Relaxed structures from a DFT study of SiCl2SiCl3 adsorbed on Si-terminated CoSi2(111)

They can include metastable forms and reference structures, such as a clean host or a free molecule. Learned potentials proposed many of the starting structures, and made any amorphous part.

A slab (Cl5Co36Si74), relaxed in rev-vdW-DF2 with the first 54 atoms held:
115
Lattice="11.3475 0 0 -5.6737 9.8272 0 0 0 30" pbc="T T F"
Si 0 2.184 6
Si 3.783 2.184 6
Si 7.565 2.184 6
Si -1.891 5.46 6
Si 1.891 5.46 6
Si 5.674 5.46 6
Si -3.782 8.735 6
Si 0 8.735 6
Si 3.783 8.735 6
Co 1.891 1.092 6.772
Co 5.674 1.092 6.772
Co 9.456 1.092 6.772
Co 0 4.368 6.772
Co 3.783 4.368 6.772
Co 7.565 4.368 6.772
Co -1.891 7.643 6.772
Co 1.891 7.643 6.772
Co 5.674 7.643 6.772
Si 0 0 7.544
Si 3.783 0 7.544
Si 7.565 0 7.544
Si -1.891 3.276 7.544
Si 1.891 3.276 7.544
Si 5.674 3.276 7.544
Si -3.783 6.552 7.544
Si 0 6.552 7.544
Si 3.783 6.552 7.544
Si 1.891 1.092 9.088
Si 5.674 1.092 9.088
Si 9.456 1.092 9.088
Si 0 4.368 9.088
Si 3.783 4.368 9.088
Si 7.565 4.368 9.088
Si -1.891 7.643 9.088
Si 1.891 7.643 9.088
Si 5.674 7.643 9.088
Co 0 0 9.861
Co 3.783 0 9.861
Co 7.565 0 9.861
Co -1.891 3.276 9.861
Co 1.891 3.276 9.861
Co 5.674 3.276 9.861
Co -3.783 6.552 9.861
Co 0 6.552 9.861
Co 3.783 6.552 9.861
Si 0 2.184 10.633
Si 3.783 2.184 10.633
Si 7.565 2.184 10.633
Si -1.891 5.46 10.633
Si 1.891 5.46 10.633
Si 5.674 5.46 10.633
Si -3.782 8.735 10.633
Si 0 8.735 10.633
Si 3.783 8.735 10.633
Si -1.875 3.248 12.196
Si 1.937 3.252 12.197
Si 5.705 3.255 12.19
Si -3.751 6.533 12.187
Si 3.814 6.533 12.187
Si 0.03 6.553 12.197
Si -5.642 9.81 12.187
Si -1.86 9.811 12.19
Si 1.92 9.808 12.19
Co 0.032 2.169 12.929
Co -1.862 5.442 12.927
Co 1.919 5.446 12.928
Co 5.704 5.443 12.927
Co -3.755 8.718 12.928
Co 3.812 8.717 12.926
Co 3.832 2.156 12.959
Co 7.572 2.154 12.962
Co 0.026 8.746 12.965
Si 1.918 1.076 13.703
Si 9.479 1.076 13.697
Si 0.024 4.356 13.702
Si 3.808 4.354 13.7
Si 7.587 4.353 13.704
Si -1.869 7.631 13.704
Si 1.915 7.635 13.707
Si 5.698 7.629 13.7
Si 5.697 1.08 13.805
Si 0.025 2.168 15.245
Si -1.871 5.449 15.243
Si 1.914 5.453 15.242
Si 5.696 5.465 15.235
Si -3.777 8.71 15.235
Si 3.824 8.71 15.23
Si 3.823 2.159 15.279
Si 7.572 2.161 15.285
Si 0.016 8.747 15.288
Co 1.916 1.076 15.999
Co 9.478 1.077 15.988
Co 0.02 4.357 16.006
Co 3.803 4.352 15.992
Co 7.584 4.355 16.001
Co -1.873 7.634 16
Co 1.911 7.639 16.006
Co 5.693 7.628 16.008
Co 5.694 1.089 16.3
Si -1.87 3.272 16.677
Si 1.9 3.276 16.671
Si 5.693 3.348 16.686
Si -3.766 6.541 16.704
Si 0.016 6.537 16.683
Si 3.795 6.541 16.699
Si -5.659 9.816 16.697
Si -1.935 9.782 16.696
Si 1.969 9.783 16.679
Si 5.792 1.07 18.594
Cl 7.654 1.639 19.453
Cl -0.246 9.019 19.5
Cl 2.456 2.258 19.802
Cl 5.02 4.411 19.889
Si 4.506 2.413 20.079
Cl 4.885 1.867 22.02

A slab (Cl5Co36Si74), relaxed in rev-vdW-DF2 with the first 54 atoms held:
115
Lattice="11.3475 0 0 -5.6737 9.8272 0 0 0 30" pbc="T T F"
Si 0 2.184 6
Si 3.783 2.184 6
Si 7.565 2.184 6
Si -1.891 5.46 6
Si 1.891 5.46 6
Si 5.674 5.46 6
Si -3.782 8.735 6
Si 0 8.735 6
Si 3.783 8.735 6
Co 1.891 1.092 6.772
Co 5.674 1.092 6.772
Co 9.456 1.092 6.772
Co 0 4.368 6.772
Co 3.783 4.368 6.772
Co 7.565 4.368 6.772
Co -1.891 7.643 6.772
Co 1.891 7.643 6.772
Co 5.674 7.643 6.772
Si 0 0 7.544
Si 3.783 0 7.544
Si 7.565 0 7.544
Si -1.891 3.276 7.544
Si 1.891 3.276 7.544
Si 5.674 3.276 7.544
Si -3.783 6.552 7.544
Si 0 6.552 7.544
Si 3.783 6.552 7.544
Si 1.891 1.092 9.088
Si 5.674 1.092 9.088
Si 9.456 1.092 9.088
Si 0 4.368 9.088
Si 3.783 4.368 9.088
Si 7.565 4.368 9.088
Si -1.891 7.643 9.088
Si 1.891 7.643 9.088
Si 5.674 7.643 9.088
Co 0 0 9.861
Co 3.783 0 9.861
Co 7.565 0 9.861
Co -1.891 3.276 9.861
Co 1.891 3.276 9.861
Co 5.674 3.276 9.861
Co -3.783 6.552 9.861
Co 0 6.552 9.861
Co 3.783 6.552 9.861
Si 0 2.184 10.633
Si 3.783 2.184 10.633
Si 7.565 2.184 10.633
Si -1.891 5.46 10.633
Si 1.891 5.46 10.633
Si 5.674 5.46 10.633
Si -3.782 8.735 10.633
Si 0 8.735 10.633
Si 3.783 8.735 10.633
Si -1.862 3.276 12.196
Si 1.921 3.258 12.186
Si 5.705 3.259 12.187
Si -3.75 6.538 12.19
Si 0.031 6.534 12.19
Si 3.814 6.535 12.187
Si -5.629 9.802 12.197
Si -1.86 9.807 12.191
Si 1.906 9.799 12.197
Co 0.026 2.169 12.929
Co 3.812 2.169 12.926
Co 7.592 2.165 12.927
Co 1.922 5.442 12.927
Co 5.702 5.444 12.928
Co 3.812 8.719 12.928
Co -1.863 5.471 12.958
Co -3.734 8.709 12.964
Co 0.006 8.704 12.965
Si 1.917 1.081 13.698
Si 5.694 1.077 13.706
Si 9.478 1.078 13.702
Si 0.024 4.359 13.702
Si 3.807 4.355 13.699
Si 7.589 4.356 13.698
Si 1.914 7.628 13.704
Si 5.698 7.629 13.706
Si -1.87 7.63 13.805
Si 0.024 2.174 15.244
Si 3.806 2.195 15.231
Si 7.581 2.168 15.241
Si 1.933 5.438 15.234
Si 5.681 5.437 15.235
Si 3.804 8.72 15.243
Si -1.868 5.47 15.28
Si -3.745 8.715 15.285
Si 0.004 8.706 15.289
Co 1.915 1.083 15.99
Co 5.688 1.076 16.005
Co 9.475 1.08 16.006
Co 0.022 4.361 15.997
Co 3.806 4.358 16.008
Co 7.59 4.357 15.991
Co 1.911 7.629 15.999
Co 5.695 7.631 16.004
Co -1.879 7.627 16.301
Si 3.799 0.061 16.679
Si -1.88 3.257 16.666
Si 1.909 3.268 16.697
Si 5.694 3.265 16.698
Si 0.078 6.507 16.697
Si 3.799 6.543 16.704
Si 7.51 6.503 16.687
Si -5.666 9.821 16.68
Si 1.911 9.822 16.683
Si -1.916 7.734 18.594
Cl -0.102 8.344 19.5
Cl -3.329 9.069 19.456
Cl -1.3 4.244 19.789
Cl 6.911 5.412 19.888
Si -2.445 5.95 20.076
Cl -2.153 6.54 22.018

A slab (Cl5Co36Si74), relaxed in rev-vdW-DF2 with the first 54 atoms held:
115
Lattice="11.3475 0 0 -5.6737 9.8272 0 0 0 30" pbc="T T F"
Si 0 2.184 6
Si 3.783 2.184 6
Si 7.565 2.184 6
Si -1.891 5.46 6
Si 1.891 5.46 6
Si 5.674 5.46 6
Si -3.782 8.735 6
Si 0 8.735 6
Si 3.783 8.735 6
Co 1.891 1.092 6.772
Co 5.674 1.092 6.772
Co 9.456 1.092 6.772
Co 0 4.368 6.772
Co 3.783 4.368 6.772
Co 7.565 4.368 6.772
Co -1.891 7.643 6.772
Co 1.891 7.643 6.772
Co 5.674 7.643 6.772
Si 0 0 7.544
Si 3.783 0 7.544
Si 7.565 0 7.544
Si -1.891 3.276 7.544
Si 1.891 3.276 7.544
Si 5.674 3.276 7.544
Si -3.783 6.552 7.544
Si 0 6.552 7.544
Si 3.783 6.552 7.544
Si 1.891 1.092 9.088
Si 5.674 1.092 9.088
Si 9.456 1.092 9.088
Si 0 4.368 9.088
Si 3.783 4.368 9.088
Si 7.565 4.368 9.088
Si -1.891 7.643 9.088
Si 1.891 7.643 9.088
Si 5.674 7.643 9.088
Co 0 0 9.861
Co 3.783 0 9.861
Co 7.565 0 9.861
Co -1.891 3.276 9.861
Co 1.891 3.276 9.861
Co 5.674 3.276 9.861
Co -3.783 6.552 9.861
Co 0 6.552 9.861
Co 3.783 6.552 9.861
Si 0 2.184 10.633
Si 3.783 2.184 10.633
Si 7.565 2.184 10.633
Si -1.891 5.46 10.633
Si 1.891 5.46 10.633
Si 5.674 5.46 10.633
Si -3.782 8.735 10.633
Si 0 8.735 10.633
Si 3.783 8.735 10.633
Si -1.86 3.276 12.196
Si 1.922 3.258 12.187
Si 5.705 3.259 12.187
Si -3.749 6.536 12.19
Si 0.03 6.537 12.19
Si 3.814 6.535 12.187
Si -5.63 9.8 12.197
Si -1.862 9.809 12.19
Si 1.904 9.801 12.196
Co 0.028 2.165 12.929
Co 3.811 2.17 12.928
Co 7.594 2.169 12.928
Co 1.922 5.444 12.926
Co 5.703 5.443 12.927
Co 3.808 8.719 12.928
Co -1.862 5.47 12.962
Co -3.735 8.708 12.959
Co 0.003 8.709 12.965
Si 1.918 1.078 13.702
Si 5.695 1.08 13.704
Si 9.478 1.079 13.702
Si 0.025 4.357 13.697
Si 3.807 4.356 13.7
Si 7.588 4.357 13.704
Si 1.91 7.629 13.706
Si 5.697 7.629 13.699
Si -1.87 7.631 13.805
Si 0.025 2.171 15.245
Si 3.806 2.194 15.235
Si 7.584 2.173 15.242
Si 1.933 5.438 15.23
Si 5.679 5.439 15.235
Si 3.799 8.72 15.242
Si -1.869 5.467 15.285
Si -3.742 8.714 15.279
Si -0.002 8.717 15.288
Co 1.917 1.08 15.998
Co 5.691 1.083 16
Co 9.474 1.081 16.005
Co 0.023 4.358 15.989
Co 3.804 4.361 16.008
Co 7.585 4.359 16.002
Co 1.905 7.631 16.005
Co 5.697 7.636 15.993
Co -1.88 7.63 16.299
Si 3.799 0.063 16.695
Si -1.878 3.261 16.677
Si 1.908 3.27 16.697
Si 5.69 3.269 16.703
Si 0.077 6.508 16.679
Si 3.797 6.547 16.699
Si 7.512 6.501 16.687
Si -5.67 9.821 16.67
Si 1.911 9.823 16.682
Si -1.811 7.557 18.594
Cl -1.382 5.66 19.455
Cl -0.358 8.804 19.497
Cl 1.173 0.038 19.796
Cl 6.258 6.57 19.898
Si -3.613 8.011 20.08
Cl -2.949 7.965 22.02

A slab (Cl5Co36Si74), relaxed in rev-vdW-DF2 with the first 54 atoms held:
115
Lattice="11.3475 0 0 -5.6737 9.8272 0 0 0 30" pbc="T T F"
Si 0 2.184 6
Si 3.783 2.184 6
Si 7.565 2.184 6
Si -1.891 5.46 6
Si 1.891 5.46 6
Si 5.674 5.46 6
Si -3.782 8.735 6
Si 0 8.735 6
Si 3.783 8.735 6
Co 1.891 1.092 6.772
Co 5.674 1.092 6.772
Co 9.456 1.092 6.772
Co 0 4.368 6.772
Co 3.783 4.368 6.772
Co 7.565 4.368 6.772
Co -1.891 7.643 6.772
Co 1.891 7.643 6.772
Co 5.674 7.643 6.772
Si 0 0 7.544
Si 3.783 0 7.544
Si 7.565 0 7.544
Si -1.891 3.276 7.544
Si 1.891 3.276 7.544
Si 5.674 3.276 7.544
Si -3.783 6.552 7.544
Si 0 6.552 7.544
Si 3.783 6.552 7.544
Si 1.891 1.092 9.088
Si 5.674 1.092 9.088
Si 9.456 1.092 9.088
Si 0 4.368 9.088
Si 3.783 4.368 9.088
Si 7.565 4.368 9.088
Si -1.891 7.643 9.088
Si 1.891 7.643 9.088
Si 5.674 7.643 9.088
Co 0 0 9.861
Co 3.783 0 9.861
Co 7.565 0 9.861
Co -1.891 3.276 9.861
Co 1.891 3.276 9.861
Co 5.674 3.276 9.861
Co -3.783 6.552 9.861
Co 0 6.552 9.861
Co 3.783 6.552 9.861
Si 0 2.184 10.633
Si 3.783 2.184 10.633
Si 7.565 2.184 10.633
Si -1.891 5.46 10.633
Si 1.891 5.46 10.633
Si 5.674 5.46 10.633
Si -3.782 8.735 10.633
Si 0 8.735 10.633
Si 3.783 8.735 10.633
Si 3.813 0.001 12.196
Si -1.861 3.258 12.187
Si 1.923 3.263 12.19
Si 5.702 3.258 12.189
Si -3.766 6.523 12.196
Si 0.047 6.526 12.198
Si 3.812 6.533 12.19
Si -5.643 9.809 12.187
Si 1.921 9.809 12.187
Co 0.027 2.168 12.926
Co 7.592 2.167 12.927
Co -1.86 5.443 12.928
Co -3.753 8.716 12.928
Co 0.028 8.72 12.928
Co 3.811 8.721 12.928
Co 3.809 2.195 12.963
Co 1.941 5.434 12.967
Co 5.678 5.43 12.959
Si 1.913 1.08 13.696
Si 5.697 1.081 13.705
Si 9.478 1.079 13.699
Si 0.026 4.352 13.706
Si 7.586 4.353 13.699
Si -1.867 7.63 13.701
Si 1.917 7.632 13.705
Si 5.694 7.628 13.701
Si 3.805 4.355 13.806
Si 0.001 2.161 15.231
Si 7.603 2.164 15.234
Si -1.863 5.443 15.242
Si -3.763 8.723 15.243
Si 0.026 8.723 15.243
Si 3.804 8.745 15.235
Si 3.803 2.191 15.285
Si 1.936 5.442 15.289
Si 5.675 5.437 15.28
Co 1.909 1.082 15.987
Co 5.694 1.082 16.003
Co 9.473 1.084 16.007
Co 0.027 4.353 16.006
Co 7.582 4.359 15.992
Co -1.87 7.632 16.005
Co 1.915 7.634 16.001
Co 5.689 7.631 15.995
Co 3.81 4.354 16.303
Si 1.847 3.231 16.677
Si 5.759 3.224 16.689
Si -1.877 3.271 16.698
Si -3.757 6.545 16.665
Si 0.009 6.547 16.686
Si 3.799 6.614 16.696
Si -5.658 9.82 16.694
Si -1.875 9.812 16.675
Si 1.906 9.82 16.704
Si 3.726 4.277 18.597
Cl 3.287 2.379 19.454
Cl 2.282 5.531 19.502
Cl 6.423 6.573 19.788
Cl 7.004 3.278 19.893
Si 5.531 4.723 20.081
Cl 4.875 4.679 22.023

A slab (Cl5Co36Si74), relaxed in rev-vdW-DF2 with the first 54 atoms held:
115
Lattice="11.3475 0 0 -5.6737 9.8272 0 0 0 30" pbc="T T F"
Si 0 2.184 6
Si 3.783 2.184 6
Si 7.565 2.184 6
Si -1.891 5.46 6
Si 1.891 5.46 6
Si 5.674 5.46 6
Si -3.782 8.735 6
Si 0 8.735 6
Si 3.783 8.735 6
Co 1.891 1.092 6.772
Co 5.674 1.092 6.772
Co 9.456 1.092 6.772
Co 0 4.368 6.772
Co 3.783 4.368 6.772
Co 7.565 4.368 6.772
Co -1.891 7.643 6.772
Co 1.891 7.643 6.772
Co 5.674 7.643 6.772
Si 0 0 7.544
Si 3.783 0 7.544
Si 7.565 0 7.544
Si -1.891 3.276 7.544
Si 1.891 3.276 7.544
Si 5.674 3.276 7.544
Si -3.783 6.552 7.544
Si 0 6.552 7.544
Si 3.783 6.552 7.544
Si 1.891 1.092 9.088
Si 5.674 1.092 9.088
Si 9.456 1.092 9.088
Si 0 4.368 9.088
Si 3.783 4.368 9.088
Si 7.565 4.368 9.088
Si -1.891 7.643 9.088
Si 1.891 7.643 9.088
Si 5.674 7.643 9.088
Co 0 0 9.861
Co 3.783 0 9.861
Co 7.565 0 9.861
Co -1.891 3.276 9.861
Co 1.891 3.276 9.861
Co 5.674 3.276 9.861
Co -3.783 6.552 9.861
Co 0 6.552 9.861
Co 3.783 6.552 9.861
Si 0 2.184 10.633
Si 3.783 2.184 10.633
Si 7.565 2.184 10.633
Si -1.891 5.46 10.633
Si 1.891 5.46 10.633
Si 5.674 5.46 10.633
Si -3.782 8.735 10.633
Si 0 8.735 10.633
Si 3.783 8.735 10.633
Si -1.861 3.258 12.194
Si 1.925 3.256 12.193
Si 5.705 3.258 12.178
Si -3.75 6.531 12.193
Si 0.033 6.532 12.189
Si 3.817 6.532 12.194
Si -5.642 9.808 12.19
Si -1.858 9.808 12.193
Si 1.923 9.809 12.194
Co 0.028 2.166 12.941
Co 3.812 2.165 12.948
Co 7.593 2.167 12.95
Co -1.856 5.447 12.929
Co 1.917 5.445 12.929
Co -3.755 8.718 12.942
Co 0.029 8.711 12.93
Co 3.813 8.719 12.944
Co 5.704 5.443 12.951
Si 1.913 1.077 13.705
Si 5.698 1.072 13.695
Si 9.48 1.077 13.708
Si 0.025 4.354 13.71
Si 3.802 4.356 13.693
Si 7.595 4.356 13.694
Si -1.867 7.63 13.711
Si 1.915 7.629 13.712
Si 5.697 7.63 13.71
Si -1.856 5.452 15.241
Si 1.908 5.452 15.243
Si 0.027 8.711 15.243
Si 0.022 2.171 15.258
Si 3.807 2.17 15.271
Si 7.586 2.172 15.276
Si 5.699 5.442 15.277
Si -3.757 8.718 15.258
Si 3.804 8.719 15.263
Co 1.912 1.078 16.008
Co 5.694 1.065 15.982
Co 9.477 1.079 16.012
Co 0.025 4.361 16.016
Co 3.792 4.36 15.978
Co 7.604 4.365 15.977
Co -1.862 7.629 16.018
Co 1.908 7.627 16.019
Co 5.695 7.63 16.015
Si -1.868 3.274 16.673
Si 1.905 3.269 16.665
Si 5.689 3.264 16.698
Si -3.755 6.542 16.674
Si 0.017 6.542 16.714
Si 3.792 6.537 16.679
Si -5.656 9.819 16.688
Si -1.872 9.812 16.664
Si 1.901 9.812 16.677
Si 5.876 3.376 19.04
Cl 7.592 2.419 19.723
Cl 5.933 5.343 19.716
Cl 3.985 0.394 20.022
Cl 2.347 3.312 20.025
Si 4.176 2.42 20.374
Cl 4.636 2.676 22.356
